Relaxed structures from a DFT study of As on Si's site at the stacking fault (4,1) on (0001) in SiC (P63mc); 4H polytype

They can include metastable forms, forms that only their symmetry keeps from distorting, and reference structures, such as a clean host or a free molecule. Many lattices were held, and may come from another functional. Learned potentials proposed many of the starting structures, and made any amorphous part.

A periodic cell with the fault and a point defect at one site (1 As, 108 C and 107 Si atoms, charge +1), relaxed in r2SCAN:
216
Lattice="9.2277 -5.3276 0 0 10.6552 0 0 0 22.6585" pbc="T T T"
Si 4.614 -2.664 0.003
Si 7.69 -2.664 0.003
Si 0 -0.001 0.003
Si 3.076 -0.001 0.003
Si 6.152 -0.001 0.003
Si 1.538 2.663 0.003
Si 4.614 2.663 0.003
Si 7.69 2.663 0.003
Si 0 5.327 0.003
Si 3.076 5.327 0.003
Si 6.152 5.327 0.003
Si 1.538 7.991 0.003
C 4.614 -2.664 1.895
C 7.69 -2.664 1.895
C 0 0 1.895
C 3.076 0 1.895
C 6.152 0 1.895
C 1.538 2.663 1.895
C 4.614 2.664 1.895
C 7.69 2.663 1.895
C 0 5.327 1.895
C 3.076 5.327 1.895
C 6.152 5.327 1.895
C 1.538 7.991 1.895
Si 6.152 -3.552 2.516
Si 1.538 -0.888 2.516
Si 4.614 -0.888 2.516
Si 7.69 -0.888 2.517
Si 0 1.776 2.516
Si 3.076 1.776 2.516
Si 6.152 1.775 2.517
Si 1.538 4.439 2.516
Si 4.614 4.439 2.517
Si 7.69 4.439 2.516
Si 0 7.103 2.516
Si 3.076 7.103 2.517
C 6.152 -3.552 4.405
C 1.538 -0.888 4.405
C 4.614 -0.888 4.405
C 7.69 -0.888 4.405
C 0 1.776 4.405
C 3.076 1.776 4.405
C 6.152 1.776 4.405
C 1.538 4.439 4.405
C 4.614 4.44 4.405
C 7.69 4.439 4.405
C 0 7.103 4.405
C 3.076 7.103 4.405
Si 7.69 -4.44 5.031
Si 3.076 -1.776 5.031
Si 6.152 -1.776 5.031
Si 1.538 0.888 5.03
Si 4.615 0.888 5.031
Si 7.69 0.888 5.032
Si 0 3.552 5.031
Si 3.076 3.552 5.031
Si 6.152 3.551 5.031
Si 1.538 6.216 5.031
Si 4.614 6.215 5.032
Si 0 8.879 5.031
C 7.689 -4.44 6.928
C 3.076 -1.776 6.929
C 6.153 -1.776 6.929
C 1.538 0.888 6.928
C 4.615 0.887 6.928
C 7.69 0.888 6.929
C 0 3.552 6.929
C 3.076 3.552 6.928
C 6.151 3.551 6.929
C 1.538 6.216 6.929
C 4.614 6.216 6.929
C 0 8.879 6.929
Si 6.152 -3.552 7.547
Si 4.615 -0.889 7.543
Si 7.69 -0.888 7.547
Si -0.001 1.776 7.541
Si 3.077 1.776 7.541
Si 6.152 1.776 7.547
Si 1.538 4.441 7.543
Si 4.614 4.44 7.547
Si 7.688 4.439 7.543
Si 0 7.103 7.547
Si 3.076 7.103 7.547
Si 1.538 9.766 7.541
C 6.152 -3.552 9.44
C 1.538 -0.889 9.44
C 4.617 -0.89 9.44
C 7.69 -0.888 9.44
C 0 1.776 9.439
C 3.077 1.776 9.439
C 6.152 1.775 9.441
C 1.538 4.443 9.439
C 4.614 4.44 9.441
C 7.687 4.438 9.44
C 0 7.103 9.441
C 3.076 7.104 9.441
Si 3.081 -0.003 10.033
Si 1.538 2.669 10.033
Si 9.223 5.325 10.033
Si 7.687 -2.662 10.061
Si 6.154 0.001 10.061
Si 9.226 0.001 10.062
Si 4.617 2.666 10.061
Si 7.69 2.661 10.061
Si 3.078 5.329 10.061
Si 6.15 5.328 10.061
Si 1.538 7.987 10.061
Si 4.614 7.989 10.062
C 3.111 -0.02 11.941
C 1.538 2.704 11.941
C 9.193 5.307 11.942
C 4.616 -2.665 11.954
C 7.689 -2.664 11.956
C 6.154 -0.002 11.954
C 4.615 2.664 11.956
C 7.688 2.663 11.954
C 0.001 5.33 11.954
C 3.076 5.33 11.954
C 6.15 5.326 11.954
C 1.538 7.99 11.956
Si 6.15 -1.775 12.587
Si 9.205 -1.758 12.591
As 1.538 0.888 12.583
Si 4.641 0.898 12.591
Si 7.69 0.888 12.585
Si 9.224 3.522 12.591
Si 3.099 3.57 12.591
Si 6.155 3.553 12.587
Si 1.538 6.212 12.587
Si 4.614 6.215 12.585
Si 7.662 6.226 12.591
Si 3.08 8.85 12.591
C 7.689 -4.44 14.471
C 3.076 -1.777 14.471
C 6.151 -1.776 14.471
C 1.538 0.888 14.512
C 4.615 0.888 14.471
C 7.69 0.887 14.47
C 0 3.552 14.471
C 3.077 3.552 14.471
C 6.153 3.552 14.471
C 1.538 6.214 14.471
C 4.614 6.215 14.47
C 0 8.878 14.471
Si 6.147 -3.55 15.11
Si 9.205 -3.539 15.122
Si 4.616 -0.89 15.11
Si 7.686 -0.886 15.11
Si 3.099 1.789 15.122
Si 6.157 1.777 15.11
Si 1.538 4.442 15.11
Si 4.618 4.442 15.11
Si 7.688 4.438 15.11
Si 0 7.098 15.11
Si 3.077 7.098 15.11
Si 1.538 9.741 15.122
C 6.152 -3.552 16.996
C 1.538 -0.888 16.999
C 4.614 -0.888 16.996
C 7.69 -0.889 16.996
C 0 1.775 16.999
C 3.076 1.775 16.999
C 6.152 1.775 16.996
C 1.538 4.439 16.996
C 4.614 4.439 16.996
C 7.69 4.439 16.996
C 0 7.103 16.996
C 3.076 7.103 16.996
Si 3.079 -1.778 17.633
Si 6.152 -1.777 17.631
Si 1.538 0.887 17.634
Si 4.617 0.886 17.633
Si 7.69 0.887 17.631
Si 9.225 3.549 17.633
Si 0 3.554 17.633
Si 3.076 3.554 17.633
Si 6.152 3.551 17.631
Si 1.538 6.216 17.631
Si 4.614 6.215 17.632
Si 7.687 6.213 17.633
C 7.69 -4.44 19.519
C 3.076 -1.776 19.519
C 6.152 -1.776 19.519
C 1.538 0.887 19.519
C 4.614 0.887 19.519
C 7.69 0.887 19.519
C 0 3.551 19.519
C 3.076 3.551 19.519
C 6.152 3.551 19.519
C 1.538 6.215 19.519
C 4.614 6.215 19.519
C 0 8.879 19.519
Si 6.151 -3.552 20.147
Si 4.614 -0.889 20.147
Si 7.689 -0.888 20.147
Si 0 1.775 20.147
Si 3.077 1.776 20.147
Si 6.152 1.775 20.147
Si 1.538 4.439 20.147
Si 4.614 4.439 20.147
Si 7.69 4.439 20.147
Si 0 7.102 20.147
Si 3.076 7.103 20.147
Si 1.538 9.766 20.147
C 6.152 -3.552 22.03
C 1.538 -0.888 22.03
C 4.614 -0.888 22.03
C 7.69 -0.888 22.03
C 0 1.775 22.03
C 3.076 1.775 22.03
C 6.152 1.775 22.03
C 1.538 4.439 22.03
C 4.614 4.439 22.03
C 7.69 4.439 22.03
C 0 7.103 22.03
C 3.076 7.103 22.03

A periodic cell with the fault and a point defect at one site (1 As, 108 C and 107 Si atoms, charge +1), relaxed in r2SCAN:
216
Lattice="9.2277 -5.3276 0 0 10.6552 0 0 0 22.6585" pbc="T T T"
Si 4.613 -2.664 -0.001
Si 7.689 -2.664 0
Si -0.001 0 -0.001
Si 3.075 0 -0.001
Si 6.151 0 0
Si 1.537 2.664 -0.001
Si 4.613 2.664 -0.001
Si 7.689 2.663 -0.001
Si -0.001 5.327 -0.001
Si 3.075 5.327 0
Si 6.151 5.327 -0.001
Si 1.537 7.991 -0.001
C 4.613 -2.664 1.894
C 7.689 -2.664 1.895
C 0 0 1.895
C 3.076 0 1.894
C 6.151 0 1.894
C 1.538 2.663 1.894
C 4.614 2.664 1.894
C 7.689 2.663 1.894
C 0 5.327 1.894
C 3.076 5.327 1.894
C 6.151 5.327 1.894
C 1.538 7.991 1.894
Si 6.151 -3.552 2.513
Si 1.538 -0.888 2.512
Si 4.614 -0.888 2.513
Si 7.689 -0.888 2.513
Si 0 1.776 2.512
Si 3.076 1.776 2.513
Si 6.151 1.775 2.513
Si 1.538 4.439 2.513
Si 4.613 4.439 2.513
Si 7.689 4.439 2.512
Si 0 7.103 2.513
Si 3.076 7.103 2.513
C 6.151 -3.552 4.405
C 1.538 -0.889 4.405
C 4.614 -0.888 4.405
C 7.689 -0.888 4.405
C 0 1.776 4.405
C 3.076 1.776 4.405
C 6.152 1.775 4.405
C 1.538 4.44 4.405
C 4.613 4.439 4.405
C 7.689 4.439 4.405
C 0 7.103 4.405
C 3.076 7.103 4.405
Si 7.688 -4.439 5.024
Si 3.078 -1.778 5.026
Si 6.152 -1.776 5.03
Si 1.539 0.888 5.024
Si 4.614 0.887 5.03
Si 7.689 0.888 5.03
Si 0 3.554 5.026
Si 3.076 3.552 5.029
Si 6.149 3.55 5.027
Si 1.538 6.215 5.03
Si 4.614 6.215 5.03
Si 0 8.878 5.024
C 7.689 -4.439 6.928
C 3.079 -1.778 6.928
C 6.152 -1.776 6.929
C 1.539 0.888 6.928
C 4.614 0.887 6.929
C 7.69 0.888 6.929
C 6.149 3.55 6.928
C 0 3.555 6.928
C 3.076 3.552 6.928
C 1.538 6.216 6.929
C 4.614 6.215 6.929
C 0 8.878 6.928
Si 6.148 -3.55 7.547
Si 1.543 -0.891 7.518
Si 4.616 -0.887 7.547
Si 7.688 -0.887 7.547
Si 0 1.782 7.518
Si 3.079 1.778 7.547
Si 6.151 1.773 7.547
Si 1.54 4.441 7.547
Si 4.611 4.44 7.547
Si 7.685 4.436 7.518
Si 0 7.099 7.547
Si 3.076 7.101 7.547
C 6.151 -3.551 9.441
C 1.573 -0.908 9.426
C 4.616 -0.89 9.44
C 7.69 -0.885 9.44
C 0 1.816 9.427
C 3.077 1.776 9.441
C 6.149 1.775 9.44
C 1.537 4.442 9.44
C 4.612 4.438 9.44
C 7.655 4.42 9.426
C 0 7.102 9.441
C 3.078 7.102 9.44
Si 4.611 -2.663 10.073
Si 7.667 -2.646 10.077
As 0 0 10.07
Si 3.103 0.011 10.077
Si 6.152 0 10.072
Si 7.685 2.635 10.077
Si 1.561 2.682 10.077
Si 4.616 2.665 10.073
Si 0 5.325 10.073
Si 3.076 5.327 10.071
Si 6.125 5.338 10.077
Si 1.542 7.962 10.077
C 4.613 -2.663 11.958
C 7.689 -2.663 11.958
C 0 0 12
C 3.077 0 11.958
C 6.152 0 11.957
C 1.538 2.665 11.958
C 4.614 2.664 11.958
C 7.689 2.663 11.958
C 0 5.327 11.958
C 3.076 5.328 11.957
C 6.151 5.328 11.958
C 1.538 7.99 11.958
Si 7.666 -4.426 12.604
Si 3.078 -1.777 12.592
Si 6.147 -1.773 12.592
Si 1.561 0.901 12.604
Si 4.618 0.89 12.592
Si 7.689 0.883 12.592
Si 0 3.554 12.592
Si 3.08 3.555 12.592
Si 6.149 3.55 12.592
Si 1.538 6.21 12.592
Si 4.609 6.218 12.592
Si 0 8.852 12.604
C 7.69 -4.44 14.476
C 3.075 -1.776 14.473
C 6.151 -1.776 14.473
C 1.537 0.888 14.476
C 4.614 0.888 14.473
C 7.689 0.888 14.473
C 0 3.552 14.472
C 3.076 3.552 14.473
C 6.151 3.552 14.472
C 1.537 6.215 14.473
C 4.613 6.216 14.473
C -0.001 8.88 14.476
Si 6.148 -3.55 15.111
Si 1.54 -0.889 15.111
Si 4.614 -0.888 15.109
Si 7.689 -0.888 15.109
Si 0 1.778 15.111
Si 3.079 1.778 15.111
Si 6.152 1.776 15.109
Si 1.538 4.44 15.109
Si 4.613 4.44 15.109
Si 7.687 4.438 15.111
Si -0.001 7.1 15.111
Si 3.075 7.103 15.109
C 6.151 -3.552 16.997
C 1.537 -0.888 16.996
C 4.613 -0.888 16.996
C 7.689 -0.888 16.996
C -0.001 1.776 16.996
C 3.075 1.776 16.997
C 6.151 1.776 16.996
C 1.537 4.44 16.996
C 4.613 4.44 16.996
C 7.689 4.44 16.996
C -0.001 7.103 16.997
C 3.075 7.104 16.996
Si 7.689 -4.44 17.629
Si 3.076 -1.776 17.629
Si 6.151 -1.776 17.629
Si 1.538 0.888 17.629
Si 4.614 0.888 17.629
Si 7.689 0.888 17.629
Si 0 3.552 17.629
Si 3.076 3.552 17.629
Si 6.151 3.551 17.629
Si 1.538 6.215 17.629
Si 4.613 6.216 17.629
Si -0.001 8.879 17.629
C 7.689 -4.44 19.519
C 3.075 -1.776 19.519
C 6.151 -1.776 19.519
C 1.537 0.888 19.518
C 4.613 0.888 19.518
C 7.689 0.888 19.519
C -0.001 3.551 19.519
C 3.075 3.552 19.518
C 6.151 3.552 19.519
C 1.537 6.215 19.518
C 4.613 6.216 19.519
C -0.001 8.879 19.518
Si 6.151 -3.552 20.144
Si 1.537 -0.888 20.143
Si 4.613 -0.888 20.144
Si 7.689 -0.888 20.144
Si -0.001 1.776 20.144
Si 3.075 1.776 20.143
Si 6.151 1.776 20.143
Si 1.537 4.439 20.144
Si 4.613 4.44 20.143
Si 7.689 4.44 20.144
Si -0.001 7.103 20.144
Si 3.075 7.103 20.144
C 6.151 -3.552 22.03
C 1.537 -0.888 22.029
C 4.613 -0.888 22.029
C 7.689 -0.888 22.029
C -0.001 1.776 22.029
C 3.075 1.776 22.029
C 6.151 1.775 22.029
C 1.537 4.439 22.029
C 4.613 4.439 22.029
C 7.689 4.439 22.029
C -0.001 7.103 22.03
C 3.075 7.103 22.029

A periodic cell with the fault and a point defect at one site (1 As, 108 C and 107 Si atoms, charge +1), relaxed in r2SCAN:
216
Lattice="9.2277 -5.3276 0 0 10.6552 0 0 0 22.6585" pbc="T T T"
Si 4.614 -2.665 0.006
Si 7.69 -2.664 0.006
Si 0 -0.001 0.006
Si 3.076 -0.001 0.007
Si 6.152 -0.001 0.006
Si 1.538 2.664 0.006
Si 4.615 2.664 0.007
Si 7.691 2.663 0.006
Si 0 5.327 0.006
Si 3.076 5.328 0.006
Si 6.153 5.327 0.006
Si 1.538 7.99 0.006
C 4.614 -2.664 1.896
C 7.69 -2.664 1.896
C 0.001 0 1.896
C 3.076 0 1.896
C 6.153 0 1.896
C 1.539 2.663 1.896
C 4.614 2.663 1.896
C 7.69 2.663 1.896
C 0.001 5.327 1.896
C 3.077 5.327 1.896
C 6.152 5.327 1.896
C 1.539 7.991 1.896
Si 6.152 -3.552 2.52
Si 1.538 -0.889 2.52
Si 4.615 -0.889 2.52
Si 7.69 -0.888 2.52
Si 0 1.775 2.52
Si 3.077 1.775 2.52
Si 6.153 1.775 2.52
Si 1.539 4.439 2.52
Si 4.614 4.439 2.52
Si 7.69 4.439 2.52
Si 0.001 7.103 2.52
Si 3.077 7.103 2.52
C 6.153 -3.552 4.406
C 1.539 -0.888 4.406
C 4.615 -0.888 4.406
C 7.691 -0.888 4.406
C 0.001 1.775 4.406
C 3.077 1.775 4.406
C 6.153 1.775 4.406
C 1.539 4.439 4.406
C 4.615 4.439 4.406
C 7.691 4.439 4.406
C 0.001 7.103 4.406
C 3.077 7.103 4.406
Si 7.691 -4.44 5.035
Si 3.077 -1.776 5.034
Si 6.153 -1.776 5.035
Si 1.539 0.887 5.034
Si 4.615 0.887 5.034
Si 7.691 0.887 5.035
Si 0.001 3.551 5.034
Si 3.077 3.551 5.034
Si 6.153 3.551 5.035
Si 1.539 6.215 5.035
Si 4.615 6.215 5.035
Si 0.001 8.879 5.035
C 7.691 -4.44 6.929
C 3.077 -1.776 6.929
C 6.153 -1.776 6.93
C 1.539 0.887 6.929
C 4.615 0.887 6.929
C 7.691 0.887 6.929
C 0.001 3.551 6.929
C 3.077 3.551 6.929
C 6.153 3.551 6.929
C 1.539 6.215 6.929
C 4.615 6.215 6.929
C 0.001 8.879 6.929
Si 6.153 -3.552 7.549
Si 1.539 -0.889 7.548
Si 4.615 -0.889 7.548
Si 7.691 -0.889 7.548
Si 0.001 1.775 7.548
Si 3.077 1.775 7.547
Si 6.153 1.775 7.548
Si 1.539 4.439 7.548
Si 4.615 4.44 7.548
Si 7.69 4.439 7.548
Si 0.001 7.103 7.549
Si 3.077 7.103 7.548
C 6.153 -3.552 9.441
C 1.538 -0.889 9.44
C 4.615 -0.889 9.44
C 7.691 -0.889 9.44
C 0 1.775 9.44
C 3.077 1.775 9.439
C 6.153 1.775 9.44
C 1.539 4.44 9.44
C 4.615 4.44 9.44
C 7.69 4.439 9.441
C 0.001 7.103 9.441
C 3.077 7.104 9.44
Si 4.615 -2.665 10.061
Si 7.69 -2.665 10.061
Si 3.077 -0.002 10.055
Si 6.154 -0.002 10.057
Si 1.538 2.664 10.054
Si 4.616 2.664 10.055
Si 7.691 2.663 10.061
Si 0.001 5.327 10.061
Si 3.077 5.329 10.057
Si 6.153 5.327 10.061
Si 1.538 7.99 10.061
Si -0.001 10.654 10.057
C 4.615 -2.664 11.955
C 7.691 -2.665 11.955
C 3.076 -0.002 11.953
C 6.156 -0.003 11.954
C 1.538 2.663 11.953
C 4.615 2.663 11.954
C 7.69 2.663 11.955
C 0.001 5.327 11.955
C 3.077 5.33 11.954
C 6.152 5.327 11.955
C 9.225 5.325 11.954
C 1.538 7.991 11.955
Si 1.534 0.884 12.547
Si 4.619 0.884 12.546
Si 3.077 3.557 12.547
Si 7.688 -4.44 12.575
Si 6.153 -1.779 12.575
Si 9.225 -1.775 12.575
Si 7.693 0.888 12.575
Si 6.156 3.553 12.575
Si 1.537 6.216 12.575
Si 4.616 6.216 12.575
Si 0 8.876 12.575
Si 3.077 8.875 12.575
C 6.155 -1.778 14.468
C 1.504 0.867 14.453
C 4.649 0.867 14.453
C 7.692 0.885 14.468
C 9.225 3.55 14.468
C 0 3.551 14.47
C 3.076 3.591 14.454
C 6.152 3.551 14.47
C 1.539 6.217 14.468
C 4.614 6.217 14.468
C 7.688 6.212 14.468
C 3.076 8.878 14.47
Si 6.152 -3.553 15.103
Si 9.201 -3.543 15.11
Si 4.619 -0.917 15.11
Si 7.689 -0.888 15.105
As 3.076 1.775 15.1
Si 6.179 1.785 15.11
Si 7.692 4.439 15.105
Si 1.517 4.457 15.11
Si 4.636 4.457 15.11
Si 0 7.102 15.104
Si 3.076 7.1 15.105
Si 1.533 9.738 15.11
C 6.152 -3.553 16.994
C 4.614 -0.89 16.995
C 7.69 -0.889 16.995
C -0.001 1.776 16.995
C 3.076 1.775 17.035
C 6.153 1.776 16.995
C 1.537 4.439 16.995
C 4.615 4.439 16.995
C 7.69 4.438 16.995
C 0 7.102 16.994
C 3.076 7.103 16.995
C 1.538 9.765 16.995
Si 6.156 -1.78 17.632
Si 9.226 -1.775 17.634
Si 1.516 0.874 17.644
Si 4.637 0.874 17.644
Si 7.694 0.885 17.632
Si 9.225 3.548 17.632
Si 3.076 3.577 17.644
Si 6.155 3.552 17.634
Si 1.538 6.219 17.632
Si 4.615 6.219 17.632
Si 7.686 6.213 17.632
Si 3.076 8.876 17.634
C 7.69 -4.44 19.519
C 3.076 -1.777 19.519
C 6.152 -1.777 19.518
C 1.538 0.887 19.522
C 4.614 0.887 19.521
C 7.69 0.887 19.518
C 0 3.551 19.52
C 3.076 3.551 19.522
C 6.152 3.551 19.519
C 1.538 6.215 19.519
C 4.614 6.215 19.519
C 0 8.878 19.519
Si 6.152 -3.553 20.149
Si 7.689 -0.888 20.149
Si 7.691 4.439 20.149
Si 0 7.103 20.149
Si 3.076 7.102 20.15
Si 9.225 -3.551 20.151
Si 4.614 -0.892 20.151
Si 3.076 1.775 20.152
Si 6.155 1.777 20.151
Si 1.536 4.441 20.151
Si 4.617 4.441 20.151
Si 1.538 9.763 20.151
C 6.152 -3.552 22.03
C 1.538 -0.889 22.031
C 4.614 -0.889 22.031
C 7.69 -0.888 22.03
C 0 1.775 22.031
C 3.076 1.775 22.031
C 6.152 1.775 22.031
C 1.538 4.439 22.031
C 4.614 4.439 22.031
C 7.69 4.439 22.03
C 0 7.103 22.03
C 3.076 7.103 22.03

A periodic cell with the fault and a point defect at one site (1 As, 108 C and 107 Si atoms, charge +1), relaxed in r2SCAN:
216
Lattice="9.2277 -5.3276 0 0 10.6552 0 0 0 22.6585" pbc="T T T"
C 4.614 -2.664 1.892
C 7.689 -2.663 1.892
C 0 0 1.892
C 3.076 0 1.894
C 6.152 0 1.892
C 1.538 2.664 1.893
C 4.614 2.664 1.894
C 7.69 2.664 1.892
C -0.001 5.328 1.892
C 3.076 5.328 1.892
C 6.152 5.328 1.892
C 1.538 7.991 1.892
Si 6.152 -3.552 2.509
Si 9.225 -3.551 2.507
Si 4.614 -0.89 2.507
Si 7.69 -0.888 2.51
Si 3.076 1.776 2.505
Si 6.154 1.776 2.507
Si 1.536 4.441 2.507
Si 4.615 4.442 2.507
Si 7.689 4.44 2.51
Si 0 7.104 2.51
Si 3.076 7.104 2.51
Si 1.537 9.765 2.507
C 6.152 -3.552 4.403
C 9.225 -3.551 4.401
C 4.614 -0.89 4.402
C 7.69 -0.888 4.403
C 3.076 1.776 4.41
C 6.154 1.776 4.401
C 1.536 4.442 4.401
C 4.616 4.442 4.402
C 7.689 4.439 4.403
C 0 7.103 4.403
C 3.076 7.104 4.403
C 1.537 9.765 4.402
Si 6.154 -1.777 5.028
Si 9.226 -1.775 5.028
Si 1.53 0.884 5.003
Si 4.621 0.884 5.003
Si 7.692 0.887 5.028
Si 3.076 3.561 5.003
Si 6.153 3.552 5.028
Si 9.225 3.55 5.028
Si 1.538 6.218 5.028
Si 4.614 6.218 5.028
Si 7.687 6.214 5.028
Si 3.076 8.878 5.028
C 3.076 -1.777 6.928
C 6.154 -1.776 6.926
C 9.227 -1.776 6.928
C 1.506 0.87 6.917
C 4.645 0.87 6.917
C 7.691 0.886 6.926
C 3.076 3.588 6.917
C 6.153 3.552 6.928
C 9.226 3.551 6.926
C 1.539 6.217 6.926
C 4.613 6.218 6.926
C 7.688 6.214 6.926
Si 6.152 -3.552 7.556
Si 9.201 -3.541 7.563
Si 4.618 -0.917 7.562
Si 7.687 -0.886 7.557
As 3.076 1.776 7.561
Si 6.179 1.787 7.563
Si 7.692 4.441 7.557
Si 1.515 4.457 7.562
Si 4.637 4.458 7.562
Si 0 7.103 7.556
Si 3.076 7.101 7.557
Si 1.534 9.739 7.562
C 6.152 -3.552 9.441
C 9.227 -3.551 9.443
C 4.614 -0.889 9.443
C 7.689 -0.888 9.442
C 6.153 1.776 9.443
C 1.537 4.44 9.443
C 4.615 4.44 9.443
C 7.691 4.44 9.442
C 0 7.103 9.441
C 3.076 7.103 9.442
C 1.538 9.766 9.443
C 3.076 1.776 9.488
Si 7.685 -2.662 10.077
Si 3.076 -0.028 10.09
Si 6.154 -0.001 10.077
Si 9.223 0.003 10.077
Si 1.514 2.677 10.09
Si 4.638 2.677 10.09
Si 7.695 2.666 10.077
Si 3.076 5.33 10.077
Si 6.156 5.33 10.077
Si 9.226 5.326 10.077
Si 1.538 7.986 10.077
Si 4.614 7.986 10.077
C 4.614 -2.664 11.958
C 7.69 -2.664 11.958
C 0 0 11.958
C 3.076 0 11.962
C 6.152 0 11.958
C 1.538 2.664 11.962
C 4.614 2.664 11.962
C 7.69 2.664 11.958
C 0 5.328 11.958
C 3.076 5.327 11.958
C 6.152 5.328 11.958
C 1.538 7.991 11.958
Si 7.69 -4.439 12.59
Si 6.152 -1.776 12.59
Si 9.225 -1.774 12.592
Si 1.536 0.886 12.592
Si 4.617 0.886 12.592
Si 7.69 0.888 12.59
Si 3.076 3.555 12.592
Si 6.156 3.553 12.592
Si 1.538 6.215 12.59
Si 4.615 6.215 12.59
Si 0.001 8.879 12.59
Si 3.076 8.875 12.592
C 7.69 -4.44 14.472
C 3.076 -1.776 14.472
C 6.152 -1.776 14.472
C 1.538 0.888 14.472
C 4.614 0.888 14.472
C 7.69 0.888 14.472
C 0 3.552 14.472
C 3.076 3.552 14.472
C 6.152 3.552 14.473
C 1.538 6.215 14.472
C 4.614 6.215 14.472
C 0 8.879 14.471
Si 6.152 -3.552 15.105
Si 1.538 -0.889 15.106
Si 4.614 -0.888 15.106
Si 7.69 -0.888 15.106
Si 0 1.776 15.106
Si 3.076 1.776 15.106
Si 6.153 1.776 15.106
Si 1.538 4.44 15.106
Si 4.614 4.44 15.106
Si 7.691 4.44 15.106
Si 0 7.103 15.105
Si 3.076 7.103 15.106
C 6.152 -3.552 16.995
C 1.538 -0.888 16.995
C 4.614 -0.888 16.995
C 7.69 -0.888 16.995
C 0 1.776 16.995
C 3.076 1.776 16.995
C 6.152 1.776 16.995
C 1.538 4.44 16.995
C 4.614 4.44 16.995
C 7.69 4.44 16.995
C 0 7.103 16.995
C 3.076 7.103 16.995
Si 7.69 -4.439 17.625
Si 3.076 -1.776 17.625
Si 6.152 -1.776 17.625
Si 1.538 0.888 17.625
Si 4.614 0.888 17.625
Si 7.69 0.888 17.625
Si 0 3.552 17.625
Si 3.076 3.552 17.624
Si 6.152 3.552 17.625
Si 1.538 6.215 17.625
Si 4.614 6.216 17.625
Si 0 8.879 17.625
C 7.69 -4.439 19.517
C 3.076 -1.776 19.517
C 6.152 -1.776 19.516
C 1.538 0.888 19.517
C 4.614 0.888 19.517
C 7.69 0.888 19.517
C 0 3.552 19.517
C 3.076 3.552 19.516
C 6.152 3.552 19.517
C 1.538 6.215 19.517
C 4.614 6.215 19.517
C 0 8.879 19.516
Si 6.152 -3.552 20.139
Si 1.538 -0.888 20.139
Si 4.614 -0.888 20.139
Si 7.69 -0.888 20.138
Si 0 1.776 20.139
Si 3.076 1.776 20.138
Si 6.152 1.776 20.139
Si 1.538 4.44 20.139
Si 4.614 4.44 20.139
Si 7.69 4.44 20.138
Si 0 7.104 20.139
Si 3.076 7.103 20.138
C 6.152 -3.552 22.027
C 1.538 -0.888 22.028
C 4.614 -0.888 22.028
C 7.69 -0.888 22.027
C 0 1.776 22.028
C 3.076 1.776 22.028
C 6.152 1.776 22.028
C 1.538 4.44 22.028
C 4.614 4.44 22.028
C 7.69 4.44 22.027
C 0 7.104 22.027
C 3.076 7.104 22.027
Si 4.614 -2.664 22.653
Si 7.689 -2.663 22.653
Si 0 0 22.653
Si 3.076 0 22.653
Si 6.152 0 22.653
Si 1.538 2.664 22.653
Si 4.614 2.664 22.653
Si 7.69 2.664 22.653
Si 0 5.328 22.653
Si 3.076 5.328 22.653
Si 6.152 5.328 22.653
Si 1.538 7.991 22.653
